Relaxed structures from a DFT study of CH3CH(CH3)NC(CH3)NC(CH)CH3 adsorbed on Al/Ni-terminated NiAl(110)

They can include metastable forms and reference structures, such as a clean host or a free molecule. Learned potentials proposed many of the starting structures, and made any amorphous part.

A slab (Al56C8H14N2Ni56), relaxed in rev-vdW-DF2 with the first 56 atoms held:
136
Lattice="14.112 0 0 -4.704 11.6418 0 0 0 25" pbc="T T F"
Ni 0 0 6
Ni 7.056 0 6
Al 4.704 0.832 6
Al 11.76 0.832 6
Ni 2.352 1.663 6
Ni 9.408 1.663 6
Al 0 2.495 6
Al 7.056 2.495 6
Ni 4.704 3.326 6
Ni 11.76 3.326 6
Al 2.352 4.158 6
Al 9.408 4.158 6
Ni 0 4.989 6
Ni 7.056 4.989 6
Al -2.352 5.821 6
Al 4.704 5.821 6
Ni 2.352 6.652 6
Ni 9.408 6.652 6
Al 0 7.484 6
Al 7.056 7.484 6
Ni -2.352 8.316 6
Ni 4.704 8.316 6
Al 2.352 9.147 6
Al 9.408 9.147 6
Ni 0 9.979 6
Ni 7.056 9.979 6
Al -2.352 10.81 6
Al 4.704 10.81 6
Ni 3.528 0 8.037
Ni 10.584 0 8.037
Al 1.176 0.832 8.037
Al 8.232 0.832 8.037
Ni 5.88 1.663 8.037
Ni 12.936 1.663 8.037
Al 3.528 2.495 8.037
Al 10.584 2.495 8.037
Ni 1.176 3.326 8.037
Ni 8.232 3.326 8.037
Al -1.176 4.158 8.037
Al 5.88 4.158 8.037
Ni 3.528 4.989 8.037
Ni 10.584 4.989 8.037
Al 1.176 5.821 8.037
Al 8.232 5.821 8.037
Ni -1.176 6.652 8.037
Ni 5.88 6.652 8.037
Al 3.528 7.484 8.037
Al 10.584 7.484 8.037
Ni 1.176 8.316 8.037
Ni 8.232 8.316 8.037
Al -1.176 9.147 8.037
Al 5.88 9.147 8.037
Ni -3.528 9.979 8.037
Ni 3.528 9.979 8.037
Al 1.176 10.81 8.037
Al 8.232 10.81 8.037
Ni 2.369 1.67 10.025
Ni 4.708 3.321 10.048
Ni 7.051 4.973 10.044
Ni 9.402 6.646 10.018
Ni 2.357 6.654 10.028
Al 0.012 7.498 10.049
Al 7.042 7.468 10.047
Ni -2.337 8.339 10.027
Ni 4.679 8.292 10.017
Al 2.337 9.14 10.049
Ni 0 9.99 10.045
Ni 2.328 11.63 10.027
Ni 14.082 0.004 10.098
Al 4.703 0.835 10.067
Al 11.754 0.826 10.13
Ni 9.44 1.639 10.118
Al 0.02 2.508 10.059
Al 7.057 2.483 10.064
Ni 11.788 3.348 10.132
Al 2.365 4.167 10.051
Al 9.405 4.153 10.053
Ni -0.008 4.992 10.065
Al -2.345 5.841 10.061
Al 4.703 5.811 10.066
Al 9.412 9.147 10.07
Ni 7.063 9.988 10.094
Al -2.352 10.829 10.059
Al 4.687 10.792 10.062
Ni 10.576 5.032 11.944
Ni 8.221 8.257 11.938
Ni 3.534 0.01 11.993
Ni 5.857 1.666 11.996
Ni 13.051 1.725 11.982
Ni 8.221 3.328 11.988
Ni 1.213 3.377 11.969
Ni 3.533 4.987 11.992
Ni 5.872 6.626 11.994
Ni -1.154 6.708 11.968
Ni 1.174 8.328 11.991
Ni 3.461 9.928 11.977
Ni -3.485 9.984 11.981
Al 8.161 0.824 12.146
Al 1.198 5.853 12.142
Al 5.845 9.084 12.101
Ni 5.734 11.562 12.08
Al 1.217 0.856 12.186
Al 3.524 2.502 12.205
Al 10.568 2.575 12.187
Al 5.877 4.149 12.204
Al 8.233 5.807 12.193
Al 3.522 7.468 12.21
Al 10.582 7.501 12.163
Al -1.166 9.169 12.195
Al 1.163 10.816 12.213
Al 8.318 10.758 12.281
Al -1.155 4.274 12.413
N 11.721 1.89 13.642
C 6.935 11.051 13.687
C 11.041 0.64 14.001
H 6.569 10.209 14.3
N -1.301 3.809 14.359
H -0.999 6.582 14.525
C 12.394 2.586 14.624
H 1.18 5.211 14.761
H 4.529 11.585 14.948
H 9.416 1.716 14.974
C 9.959 0.761 15.059
C -1.37 6.046 15.415
H 11.644 6.028 15.364
H 1.152 3.626 15.542
C -0.798 4.633 15.492
C 0.729 4.64 15.586
H 12.691 0.801 15.76
C 12.706 1.886 15.919
H 10.374 0.697 16.078
H -0.41 2.173 16.278
H -1.062 6.616 16.305
H -1.193 4.185 16.417
H 1.04 5.114 16.53
H 11.978 2.131 16.708

A slab (Al56C8H14N2Ni56), relaxed in rev-vdW-DF2 with the first 56 atoms held:
136
Lattice="14.112 0 0 -4.704 11.6418 0 0 0 25" pbc="T T F"
Ni 0 0 6
Ni 7.056 0 6
Al 4.704 0.832 6
Al 11.76 0.832 6
Ni 2.352 1.663 6
Ni 9.408 1.663 6
Al 0 2.495 6
Al 7.056 2.495 6
Ni 4.704 3.326 6
Ni 11.76 3.326 6
Al 2.352 4.158 6
Al 9.408 4.158 6
Ni 0 4.989 6
Ni 7.056 4.989 6
Al -2.352 5.821 6
Al 4.704 5.821 6
Ni 2.352 6.652 6
Ni 9.408 6.652 6
Al 0 7.484 6
Al 7.056 7.484 6
Ni -2.352 8.316 6
Ni 4.704 8.316 6
Al 2.352 9.147 6
Al 9.408 9.147 6
Ni 0 9.979 6
Ni 7.056 9.979 6
Al -2.352 10.81 6
Al 4.704 10.81 6
Ni 3.528 0 8.037
Ni 10.584 0 8.037
Al 1.176 0.832 8.037
Al 8.232 0.832 8.037
Ni 5.88 1.663 8.037
Ni 12.936 1.663 8.037
Al 3.528 2.495 8.037
Al 10.584 2.495 8.037
Ni 1.176 3.326 8.037
Ni 8.232 3.326 8.037
Al -1.176 4.158 8.037
Al 5.88 4.158 8.037
Ni 3.528 4.989 8.037
Ni 10.584 4.989 8.037
Al 1.176 5.821 8.037
Al 8.232 5.821 8.037
Ni -1.176 6.652 8.037
Ni 5.88 6.652 8.037
Al 3.528 7.484 8.037
Al 10.584 7.484 8.037
Ni 1.176 8.316 8.037
Ni 8.232 8.316 8.037
Al -1.176 9.147 8.037
Al 5.88 9.147 8.037
Ni -3.528 9.979 8.037
Ni 3.528 9.979 8.037
Al 1.176 10.81 8.037
Al 8.232 10.81 8.037
Ni 7.071 0.024 10.028
Ni 9.408 1.674 10.047
Ni 11.741 3.314 10.027
Ni 7.073 4.997 10.026
Ni 9.413 6.646 10.048
Al -0.01 7.478 10.048
Al 7.073 7.494 10.048
Ni -2.361 8.299 10.043
Ni -0.007 9.975 10.02
Ni 7.061 9.981 10.031
Al -2.365 10.794 10.049
Al 4.718 10.826 10.049
Ni 9.384 11.619 10.018
Al 4.711 0.831 10.071
Al 11.747 0.826 10.052
Ni 2.363 1.669 10.095
Al -0.012 2.475 10.068
Al 7.056 2.513 10.06
Ni 4.674 3.329 10.098
Al 2.343 4.146 10.121
Al 9.409 4.16 10.068
Ni 0.026 4.961 10.111
Al 4.723 5.834 10.064
Al 11.76 5.808 10.063
Ni 2.37 6.668 10.121
Ni 4.701 8.323 10.067
Al 9.406 9.137 10.067
Al 2.357 9.169 10.063
Ni 1.145 8.354 11.936
Ni -1.183 11.586 11.942
Ni 10.585 0.013 11.995
Ni 12.875 1.615 11.982
Ni 5.923 1.665 11.982
Ni 8.239 3.333 11.993
Ni 3.627 5.022 11.973
Ni 10.565 4.992 11.996
Ni -1.189 6.652 11.988
Ni 5.937 6.705 11.967
Ni 8.238 8.312 11.996
Ni -3.537 9.951 11.995
Ni 3.558 10.042 11.963
Al 1.143 0.768 12.104
Ni 1.047 3.253 12.087
Al -1.243 4.148 12.148
Al 8.242 0.85 12.206
Al 10.574 2.5 12.213
Al 5.919 4.181 12.183
Al 8.234 5.823 12.208
Al 1.151 5.888 12.175
Al 10.581 7.474 12.206
Al -1.182 9.135 12.194
Al 5.907 9.18 12.157
Al 1.183 10.821 12.177
Al 8.229 10.796 12.21
Al 3.614 2.439 12.294
Al 3.541 7.573 12.283
N 2.323 5.246 13.647
C 2.249 2.767 13.713
C 1.661 3.997 14.038
N 3.38 7.209 14.213
H 1.873 1.927 14.322
H 3.945 9.152 14.431
C 2.926 6.041 14.606
H -0.197 3.323 14.897
H 5.931 7.668 14.954
C 0.561 4.099 15.08
H 0.061 5.079 15.05
C 3.846 8.287 15.12
C 5.24 8.065 15.715
H 1.819 8.852 15.652
H 3.27 4.412 15.931
C 3.096 5.496 15.992
H 0.947 3.939 16.099
C 2.79 8.695 16.146
H 5.638 9.03 16.062
H 3.946 5.962 16.493
H 2.199 5.661 16.606
H 5.245 7.381 16.576
H 3.091 9.643 16.616
H 2.664 7.952 16.946

A slab (Al56C8H14N2Ni56), relaxed in rev-vdW-DF2 with the first 56 atoms held:
136
Lattice="14.112 0 0 -4.704 11.6418 0 0 0 25" pbc="T T F"
Ni 0 0 6
Ni 7.056 0 6
Al 4.704 0.832 6
Al 11.76 0.832 6
Ni 2.352 1.663 6
Ni 9.408 1.663 6
Al 0 2.495 6
Al 7.056 2.495 6
Ni 4.704 3.326 6
Ni 11.76 3.326 6
Al 2.352 4.158 6
Al 9.408 4.158 6
Ni 0 4.989 6
Ni 7.056 4.989 6
Al -2.352 5.821 6
Al 4.704 5.821 6
Ni 2.352 6.652 6
Ni 9.408 6.652 6
Al 0 7.484 6
Al 7.056 7.484 6
Ni -2.352 8.316 6
Ni 4.704 8.316 6
Al 2.352 9.147 6
Al 9.408 9.147 6
Ni 0 9.979 6
Ni 7.056 9.979 6
Al -2.352 10.81 6
Al 4.704 10.81 6
Ni 3.528 0 8.037
Ni 10.584 0 8.037
Al 1.176 0.832 8.037
Al 8.232 0.832 8.037
Ni 5.88 1.663 8.037
Ni 12.936 1.663 8.037
Al 3.528 2.495 8.037
Al 10.584 2.495 8.037
Ni 1.176 3.326 8.037
Ni 8.232 3.326 8.037
Al -1.176 4.158 8.037
Al 5.88 4.158 8.037
Ni 3.528 4.989 8.037
Ni 10.584 4.989 8.037
Al 1.176 5.821 8.037
Al 8.232 5.821 8.037
Ni -1.176 6.652 8.037
Ni 5.88 6.652 8.037
Al 3.528 7.484 8.037
Al 10.584 7.484 8.037
Ni 1.176 8.316 8.037
Ni 8.232 8.316 8.037
Al -1.176 9.147 8.037
Al 5.88 9.147 8.037
Ni -3.528 9.979 8.037
Ni 3.528 9.979 8.037
Al 1.176 10.81 8.037
Al 8.232 10.81 8.037
Ni 7.072 0.009 10.037
Ni 9.415 1.642 10.049
Ni 11.746 3.297 10.037
Ni 4.728 3.355 10.009
Al 9.384 4.124 10.037
Al 2.355 4.191 10.047
Ni 7.054 4.986 10.04
Ni 9.395 6.611 10.036
Ni 2.352 6.685 10.046
Ni 4.702 8.317 10.045
Ni 7.045 9.956 10.029
Al 11.767 0.807 10.059
Al 4.72 0.852 10.067
Ni 2.342 1.665 10.079
Al -0.004 2.513 10.061
Al 7.067 2.494 10.058
Ni -0.018 5.041 10.087
Al 4.705 5.834 10.064
Al 11.751 5.811 10.072
Al -0.011 7.503 10.093
Al 7.044 7.468 10.056
Ni -2.378 8.327 10.124
Al 9.389 9.129 10.064
Al 2.361 9.169 10.055
Ni -0.005 10.01 10.079
Al -2.347 10.807 10.133
Al 4.707 10.804 10.066
Ni -4.657 11.638 10.108
Ni 10.518 4.851 11.942
Ni 3.627 0.07 12.034
Ni 12.932 1.621 11.977
Ni 5.927 1.709 11.992
Ni 8.231 3.299 11.999
Ni 1.213 3.38 11.964
Ni 3.539 5.043 11.991
Ni 5.877 6.651 11.999
Ni 8.183 8.25 11.99
Ni 1.245 8.361 11.986
Ni 3.545 9.984 11.998
Ni 5.875 11.611 11.997
Al 3.587 2.596 12.078
Al -1.165 4.092 12.133
Ni -1.212 6.63 12.074
Ni -3.613 9.807 12.086
Al 8.205 10.77 12.133
Al 8.245 0.824 12.214
Al 1.172 0.919 12.218
Al 10.591 2.435 12.215
Al 5.889 4.173 12.208
Al 8.203 5.776 12.209
Al 1.179 5.856 12.196
Al 10.498 7.336 12.159
Al 3.546 7.503 12.216
Al 5.879 9.135 12.216
Al -1.072 9.172 12.192
Al 1.224 10.849 12.201
N 2.276 0.172 13.635
C -2.18 7.014 13.745
N -2.328 9.4 13.716
C -3.071 10.562 13.941
H 3.469 1.72 14.296
H -2.217 6.129 14.39
C -2.454 8.183 14.426
C 2.829 0.963 14.795
H 9.284 11.437 14.8
H 1.098 2.282 14.938
H 9.329 9.664 14.91
C -4.173 10.573 14.98
H -0.205 11.237 15.058
C 1.799 1.756 15.604
C 3.758 0.131 15.67
C -2.7 8.174 15.912
H -3.784 10.661 16.007
H 2.329 2.519 16.196
H 10.343 8.19 16.171
H 1.225 1.134 16.303
H -2.273 7.254 16.331
H -1.501 11.039 16.273
H 4.298 0.789 16.367
H -2.221 9.03 16.404

A slab (Al56C8H14N2Ni56), relaxed in rev-vdW-DF2 with the first 56 atoms held:
136
Lattice="14.112 0 0 -4.704 11.6418 0 0 0 25" pbc="T T F"
Ni 0 0 6
Ni 7.056 0 6
Al 4.704 0.832 6
Al 11.76 0.832 6
Ni 2.352 1.663 6
Ni 9.408 1.663 6
Al 0 2.495 6
Al 7.056 2.495 6
Ni 4.704 3.326 6
Ni 11.76 3.326 6
Al 2.352 4.158 6
Al 9.408 4.158 6
Ni 0 4.989 6
Ni 7.056 4.989 6
Al -2.352 5.821 6
Al 4.704 5.821 6
Ni 2.352 6.652 6
Ni 9.408 6.652 6
Al 0 7.484 6
Al 7.056 7.484 6
Ni -2.352 8.316 6
Ni 4.704 8.316 6
Al 2.352 9.147 6
Al 9.408 9.147 6
Ni 0 9.979 6
Ni 7.056 9.979 6
Al -2.352 10.81 6
Al 4.704 10.81 6
Ni 3.528 0 8.037
Ni 10.584 0 8.037
Al 1.176 0.832 8.037
Al 8.232 0.832 8.037
Ni 5.88 1.663 8.037
Ni 12.936 1.663 8.037
Al 3.528 2.495 8.037
Al 10.584 2.495 8.037
Ni 1.176 3.326 8.037
Ni 8.232 3.326 8.037
Al -1.176 4.158 8.037
Al 5.88 4.158 8.037
Ni 3.528 4.989 8.037
Ni 10.584 4.989 8.037
Al 1.176 5.821 8.037
Al 8.232 5.821 8.037
Ni -1.176 6.652 8.037
Ni 5.88 6.652 8.037
Al 3.528 7.484 8.037
Al 10.584 7.484 8.037
Ni 1.176 8.316 8.037
Ni 8.232 8.316 8.037
Al -1.176 9.147 8.037
Al 5.88 9.147 8.037
Ni -3.528 9.979 8.037
Ni 3.528 9.979 8.037
Al 1.176 10.81 8.037
Al 8.232 10.81 8.037
Ni 2.362 1.679 10.023
Ni 9.399 1.669 10.035
Ni 4.705 3.321 10.046
Ni 11.761 3.333 10.04
Ni 0.006 4.984 10.03
Ni 7.038 4.969 10.025
Ni 2.362 6.654 10.033
Ni 4.684 8.296 10.016
Al 2.356 9.151 10.048
Al 4.695 10.807 10.043
Ni 2.351 11.64 10.03
Al 4.713 0.836 10.051
Al 11.761 0.838 10.072
Al 0.011 2.492 10.06
Al 7.054 2.489 10.066
Al 2.355 4.161 10.067
Al 9.402 4.162 10.065
Al 4.694 5.804 10.053
Al 11.759 5.819 10.052
Ni 9.402 6.692 10.119
Al 0.015 7.482 10.06
Al 7.039 7.47 10.06
Ni -2.322 8.335 10.131
Al 9.403 9.145 10.13
Ni -0.009 9.969 10.067
Ni 7.069 9.982 10.092
Al -2.34 10.829 10.059
Ni 9.397 11.615 10.099
Ni 10.53 0.015 11.943
Ni -1.139 6.631 11.947
Ni 3.58 0.016 11.971
Ni 5.876 1.662 11.991
Ni 12.951 1.71 11.985
Ni 1.188 3.335 11.99
Ni 8.223 3.3 11.992
Ni 3.532 4.979 11.998
Ni 10.59 4.976 11.988
Ni 5.823 6.599 11.976
Ni 1.221 8.313 11.967
Ni 3.522 9.973 11.981
Ni -3.428 10.063 11.985
Al 8.207 5.753 12.14
Ni 8.113 8.206 12.077
Al 5.82 9.134 12.103
Al 1.204 10.817 12.146
Al 8.218 0.824 12.199
Al 1.208 0.863 12.181
Al 3.529 2.49 12.2
Al 10.586 2.492 12.184
Al 5.878 4.138 12.209
Al -1.169 4.171 12.198
Al 1.189 5.818 12.178
Al 10.655 7.441 12.191
Al 3.533 7.472 12.202
Al 8.215 10.912 12.284
Al -1.065 9.129 12.427
N 10.391 8.753 13.649
C 8.024 9.505 13.686
C 8.984 8.528 14
H 7.108 9.44 14.299
N -1.552 9.145 14.372
H 1.166 8.53 14.532
C -2.845 9.151 14.636
H 0.571 11.038 14.775
H 7.721 7.045 14.929
H 9.456 6.637 14.974
C 8.731 7.463 15.052
H 0.17 7.318 15.372
C 0.542 8.351 15.424
C -0.61 9.349 15.505
C -0.108 10.791 15.604
H -0.931 11.52 15.572
H 9.678 10.013 15.775
C -3.406 9.666 15.934
H 8.794 7.873 16.073
H 1.183 8.455 16.312
H -2.807 10.507 16.302
H -1.161 9.117 16.43
H 0.449 10.927 16.544
H -3.419 8.891 16.715
